Relaxed point defects in Na2Rh12Sb7 (P-6)

Each is one defect in a periodic cell, named by the atoms that it adds and removes. Nearby atoms may have rearranged, and its site needn't be the most stable one. Unless it was free, the lattice is the bulk crystal's, which may come from another functional.

One interstitial H atom (HNa4Rh24Sb14), relaxed in r2SCAN with the lattice free:
43
Lattice="0.001 -0.0016 8.0304 5.2283 9.04 -0.0012 -5.2298 9.0408 -0.0025" pbc="T T T"
Sb 1.556 4.103 0.036
Sb -2.456 5.606 0.019
Rh 2.637 6.451 0.033
Rh -1.721 8.073 0.044
Sb 0.862 8.319 0.025
Na 5.215 9.031 0.045
Rh -0.943 3.498 0.054
Rh 2.008 10.651 0.069
Rh -2.192 11.009 0.067
Rh 0.18 14.463 0.057
Rh -3.529 6.95 2.05
Rh -0.196 9.686 2.022
Rh 2.138 13.061 2.023
Rh -1.956 13.372 2.025
Rh 0.931 2.495 2.056
Na -0.031 6.028 2.051
Rh 2.564 8.573 2.052
Sb -2.791 9.413 2.059
Sb 3.657 10.939 2.075
Sb -0.896 15.75 2.065
Sb 0.014 12.04 3.039
Sb 1.556 4.116 4.047
Rh -0.95 3.518 4.062
Sb -2.485 5.604 4.066
Rh 2.625 6.464 4.066
Rh -1.72 8.076 4.068
Sb 0.857 8.358 4.061
Rh 1.954 10.707 4.072
Rh -2.153 11.049 4.069
Rh 0.159 14.397 4.077
Na -0.001 18.068 4.069
H -1.274 11.981 5.221
Rh 0.927 2.506 6.057
Na -0.017 6.016 6.051
Rh -3.536 6.963 6.062
Rh 2.574 8.59 6.056
Sb -2.776 9.426 6.073
Rh -0.181 9.726 6.08
Sb 3.643 10.965 6.064
Rh 2.068 13.036 6.06
Rh -1.888 13.326 6.063
Sb -0.895 15.753 6.062
Sb 0.023 12.033 7.393

One Sb vacancy (Na6Rh36Sb20), relaxed in r2SCAN:
62
Lattice="-5.2083 9.021 0 10.4165 0 0 0 0 -12.0105" pbc="T T T"
Sb 2.538 0.455 -10.126
Sb 8.753 1.97 -10.126
Na 0 6.014 -10.085
Sb 4.334 6.596 -10.126
Rh 0.918 2.504 -10.035
Rh -3.499 6.974 -10.035
Rh 2.581 8.565 -10.035
Rh 5.099 0.882 -9.935
Rh 7.104 3.975 -9.935
Rh 3.422 4.164 -9.935
Na 0 0 -8.103
Rh 7.293 1.588 -8.022
Rh 2.937 1.911 -8.022
Sb 5.208 3.007 -8.045
Rh -0.927 3.507 -8.044
Sb 1.594 4.117 -7.994
Rh 5.394 5.522 -8.022
Sb -2.44 5.582 -7.994
Rh 2.635 6.465 -8.044
Rh -1.708 8.071 -8.044
Sb 0.846 8.343 -7.994
Sb 2.473 0.352 -6.005
Rh 5.038 0.966 -6.005
Sb 8.875 1.966 -6.005
Rh 0.962 2.524 -6.005
Rh 7.061 3.88 -6.005
Rh 3.526 4.175 -6.005
Na 0 6.014 -6.005
Sb 4.277 6.703 -6.005
Rh -3.503 6.926 -6.005
Rh 2.542 8.592 -6.005
Rh 7.293 1.588 -3.989
Rh 2.937 1.911 -3.989
Sb 5.208 3.007 -3.965
Rh -0.927 3.507 -3.967
Sb 1.594 4.117 -4.017
Rh 5.394 5.522 -3.989
Sb -2.44 5.582 -4.017
Rh 2.635 6.465 -3.967
Rh -1.708 8.071 -3.967
Sb 0.846 8.343 -4.017
Na 0 0 -3.907
Rh 5.099 0.882 -2.076
Rh 7.104 3.975 -2.076
Rh 3.422 4.164 -2.076
Rh 0.918 2.504 -1.976
Rh -3.499 6.974 -1.976
Rh 2.581 8.565 -1.976
Sb 2.538 0.455 -1.885
Sb 8.753 1.97 -1.885
Na 0 6.014 -1.926
Sb 4.334 6.596 -1.885
Na 0 0 0
Rh 6.712 2.114 0
Rh 3.683 2.152 0
Rh -0.909 3.587 0
Sb 1.756 3.959 0
Rh 5.23 4.755 0
Sb -2.657 5.521 0
Rh 2.556 6.44 0
Rh -1.647 8.015 0
Sb 0.901 8.562 0
